Relaxed point defects in CuIn5Te8 (P-42m)

Each is one defect in a periodic cell, named by the atoms that it adds and removes. Nearby atoms may have rearranged, and its site needn't be the most stable one. Unless it was free, the lattice is the bulk crystal's, which may come from another functional.

In in place of one Te atom (Cu4In21Te31, charge +3), relaxed in r2SCAN+rVV10:
56
Lattice="-12.4135 0 0 0 -12.4135 0 -6.2068 -6.2068 12.4045" pbc="T T T"
Cu -12.391 -12.4 0.118
Cu -6.589 -6.593 0.42
Te -7.84 -10.786 1.218
Te -1.645 -10.787 1.2
Te -4.582 -7.865 1.206
Te -1.576 -4.726 1.246
Te -7.865 -4.594 1.215
Te -10.768 -1.635 1.199
Te -4.764 -1.601 1.227
Te -10.819 -7.819 1.266
In -9.316 -12.403 2.921
In -3.061 -12.445 2.915
In -6.205 -9.351 2.944
In -12.418 -9.34 2.936
In -12.414 -3.026 2.935
In -3.184 -6.279 2.99
In -9.341 -6.206 2.971
In -6.284 -3.204 3.01
Te -7.576 -13.76 4.732
Te -4.783 -11.058 4.743
Te -11.022 -11.041 4.74
Te -13.796 -7.617 4.727
Te -7.569 -7.592 4.732
Te -13.812 -13.796 4.761
Te -4.799 -4.819 4.793
Te -10.994 -4.7 4.755
In -9.29 -9.309 6.125
In -15.502 -15.517 6.242
In -15.44 -9.359 6.219
In -9.318 -15.379 6.255
Te -4.815 -13.757 7.6
Te -7.642 -11.047 7.64
Te -11.042 -7.614 7.557
Te -4.779 -7.589 7.559
Te -13.743 -4.823 7.61
Te -7.59 -4.764 7.581
Te -11.028 -13.646 7.744
Te -13.707 -11.038 7.724
In -6.08 -9.37 9.319
In -9.373 -6.117 9.3
In -12.395 -15.493 9.428
In -6.208 -15.467 9.421
In -15.501 -12.426 9.446
In -15.464 -6.22 9.407
In -12.222 -9.318 9.529
In -9.347 -12.197 9.631
Te -7.727 -7.736 10.965
Te -17.075 -17.095 11.089
Te -10.856 -17.08 11.118
Te -14.119 -14.145 11.12
Te -17.044 -10.863 11.144
Te -14.053 -7.932 11.132
Te -7.902 -14.068 11.161
In -9.737 -9.752 11.664
Cu -6.211 -12.538 12.306
Cu -12.563 -6.211 12.296

In in place of one Te atom (Cu4In21Te31, charge -3), relaxed in r2SCAN+rVV10:
56
Lattice="-12.4135 0 0 0 -12.4135 0 -6.2068 -6.2068 12.4045" pbc="T T T"
Cu -6.319 -6.339 0.442
Te -10.836 -1.719 1.146
Te -7.793 -10.874 1.179
Te -1.569 -10.841 1.203
Te -4.572 -8.005 1.191
Te -10.768 -7.792 1.2
Te -1.6 -4.694 1.208
Te -7.864 -4.554 1.347
Te -4.589 -1.585 1.263
In -9.459 -12.383 2.857
In -6.223 -9.423 2.911
In -12.417 -9.258 2.909
In -3.234 -6.233 2.931
In -12.417 -3.153 2.904
In -3.018 -12.411 2.953
In -9.36 -6.229 2.997
In -6.234 -3.012 3.035
Te -13.748 -13.834 4.747
Te -13.808 -7.557 4.73
Te -7.55 -7.639 4.695
Te -7.684 -13.722 4.754
Te -11.043 -10.965 4.774
Te -4.706 -11.003 4.756
Te -11.038 -4.821 4.803
Te -4.826 -4.769 4.82
In -15.49 -15.505 6.233
In -9.299 -15.48 6.242
In -15.388 -9.31 6.246
In -9.274 -9.301 6.203
Te -10.99 -7.567 7.533
Te -7.481 -4.793 7.53
Te -4.739 -13.764 7.634
Te -7.608 -11.092 7.574
Te -13.631 -10.973 7.604
Te -4.789 -7.627 7.597
Te -10.975 -13.782 7.674
Te -13.79 -4.831 7.659
In -9.378 -6.032 9.329
In -6.143 -15.503 9.392
In -15.523 -12.138 9.39
In -6.32 -9.3 9.373
In -12.444 -15.436 9.453
In -15.478 -6.299 9.457
In -11.886 -9.497 9.58
In -9.494 -12.056 9.656
Te -7.769 -13.999 10.98
Te -13.87 -7.894 10.986
Te -7.999 -7.825 11.045
Te -17.063 -17.131 11.083
Te -13.968 -13.78 11.098
Te -10.848 -16.937 11.19
Te -17.101 -10.68 11.182
In -10.701 -10.721 12.036
Cu -6.186 -12.457 12.295
Cu -12.397 -6.25 12.307
Cu -6.28 -6.336 12.342

In in place of one Cu atom (Cu3In21Te32, charge +2), relaxed in r2SCAN+rVV10:
56
Lattice="-12.4135 0 0 0 -12.4135 0 -6.2068 -6.2068 12.4045" pbc="T T T"
In -12.417 -12.413 0.037
Cu -6.217 -12.404 0
Cu -0.009 -6.196 0.002
Te -7.82 -10.79 1.24
Te -1.624 -4.591 1.239
Te -10.82 -7.801 1.251
Te -4.609 -7.803 1.263
Te -7.818 -4.601 1.253
Te -4.619 -1.6 1.25
Te -1.77 -10.649 1.359
Te -10.66 -1.754 1.376
In -3.177 -12.472 3.021
In -9.228 -12.354 3.023
In -6.214 -9.299 2.954
In -12.363 -9.24 3.022
In -9.295 -6.219 2.953
In -3.112 -6.197 2.953
In -12.472 -3.186 3.022
In -6.2 -3.124 2.952
Te -13.8 -13.805 4.774
Te -7.574 -13.834 4.783
Te -11.028 -11.033 4.775
Te -4.834 -11.002 4.784
Te -13.829 -7.582 4.786
Te -7.606 -7.611 4.775
Te -10.996 -4.839 4.783
Te -4.805 -4.813 4.772
In -15.519 -15.523 6.22
In -9.317 -15.511 6.218
In -15.51 -9.321 6.222
In -9.31 -9.313 6.221
Te -11.046 -13.784 7.61
Te -4.82 -13.763 7.598
Te -7.607 -11.06 7.625
Te -13.791 -11.041 7.635
Te -11.072 -7.599 7.597
Te -4.846 -7.57 7.597
Te -13.773 -4.814 7.624
Te -7.583 -4.837 7.619
In -12.402 -15.5 9.445
In -6.266 -15.445 9.374
In -15.502 -12.431 9.447
In -9.332 -12.431 9.446
In -6.127 -9.385 9.374
In -12.407 -9.33 9.447
In -15.448 -6.288 9.377
In -9.386 -6.161 9.372
Te -16.892 -16.904 11.019
Te -7.921 -7.942 11.019
Te -10.814 -17.025 11.144
Te -14.007 -14.028 11.149
Te -7.806 -14.012 11.149
Te -17.003 -10.831 11.149
Te -10.8 -10.819 11.146
Te -14 -7.824 11.151
Cu -12.416 -12.408 12.401

One interstitial Cu atom (Cu9In40Te64, charge +1), relaxed in r2SCAN+rVV10:
113
Lattice="0 12.4135 -12.4045 12.4135 0 -12.4045 -12.4135 0 -12.4045" pbc="T T T"
Te -1.397 11.018 -32.445
In -3.105 9.312 -30.995
In 3.105 9.309 -30.989
Te -1.379 7.586 -29.583
Te -4.834 11.04 -29.589
Te 1.38 11.037 -29.585
In -0.029 3.147 -27.797
In -3.117 6.215 -27.774
In 3.058 6.234 -27.802
In -6.194 9.301 -27.773
In -0.009 9.321 -27.773
In 6.209 9.319 -27.758
In -9.269 12.381 -27.798
In -3.095 12.399 -27.775
In 3.102 12.411 -27.758
In 9.301 12.41 -27.759
Te -1.621 4.604 -26.072
Te -4.602 7.811 -26.067
Te 1.606 7.825 -26.072
Te -7.809 10.795 -26.071
Te -1.603 10.811 -26.067
Te 4.606 10.813 -26.065
Cu -0.037 6.244 -24.861
Cu -6.168 12.377 -24.858
Cu 6.236 6.246 -24.755
Cu 12.375 12.386 -24.756
Te -4.61 4.614 -23.553
Te -7.816 7.82 -23.554
Te 1.595 10.818 -23.555
Te 7.806 10.816 -23.555
Te -1.626 1.614 -23.549
Te 1.532 4.675 -23.493
Te -1.617 7.824 -23.549
Te 4.593 7.832 -23.549
Te -10.809 10.803 -23.546
Te -4.589 10.799 -23.546
In -3.11 6.209 -21.858
In -6.203 9.301 -21.858
In -0.002 9.32 -21.86
In -0.034 3.063 -21.817
In 3.143 6.241 -21.817
In 6.216 9.322 -21.849
In -9.349 12.381 -21.811
In 9.299 12.405 -21.848
Te -4.808 1.407 -20.041
Te 1.397 1.402 -20.016
Te -7.604 4.811 -20.045
Te -1.402 4.813 -20.039
Te 4.807 4.811 -20.018
Te -11.01 7.61 -20.042
Te -4.806 7.607 -20.037
Te 1.392 7.612 -20.041
Te 7.601 7.606 -20.041
Te -7.598 11.011 -20.038
Te -1.397 11.015 -20.036
Te 4.801 11.015 -20.042
In -3.105 3.106 -18.584
In 3.102 3.106 -18.553
In 9.312 3.104 -18.585
In -3.103 9.311 -18.584
In 3.1 9.314 -18.585
Te -7.584 1.379 -17.197
Te -1.379 1.386 -17.175
Te 4.833 1.376 -17.17
Te -11.046 4.834 -17.206
Te -4.831 4.835 -17.174
Te 1.368 4.837 -17.174
Te 7.581 4.825 -17.18
Te -7.58 7.587 -17.172
Te -1.379 7.587 -17.173
Te 4.82 7.588 -17.175
Te -4.832 11.037 -17.18
Te 1.369 11.037 -17.174
In -6.172 3.06 -15.391
In 0.002 3.105 -15.351
In 6.209 3.104 -15.352
In -3.097 6.204 -15.353
In 3.101 6.204 -15.352
In 0.003 9.303 -15.351
Te -10.873 1.541 -13.716
Te -4.583 1.602 -13.666
Te 1.608 1.606 -13.665
Te 7.81 1.6 -13.66
Te -1.601 4.607 -13.658
Te 4.601 4.602 -13.664
Te -7.745 4.669 -13.719
Te -4.598 7.815 -13.667
Te 1.605 7.81 -13.658
Te -1.608 10.806 -13.667
Cu -0.006 0.01 -12.41
Cu 6.198 0.01 -12.399
Cu -9.301 3.103 -12.394
Cu -0.003 6.213 -12.399
Cu 6.198 6.214 -12.41
Te -1.612 1.61 -11.15
Te -1.613 7.822 -11.154
Te -7.737 1.532 -11.084
Te 4.59 1.617 -11.148
Te -4.591 4.606 -11.142
Te 1.603 4.607 -11.146
In -3.092 -0.001 -9.452
In 3.103 0.003 -9.457
In 0.001 3.105 -9.458
In 6.205 3.105 -9.457
In 3.105 6.208 -9.456
In -6.171 3.146 -9.409
In -3.092 6.221 -9.444
In -0.011 9.301 -9.445
Te -4.804 1.395 -7.634
Te 1.395 1.398 -7.641
Te -1.4 4.804 -7.638
In 3.101 3.105 -6.211
Te -1.38 1.375 -4.767
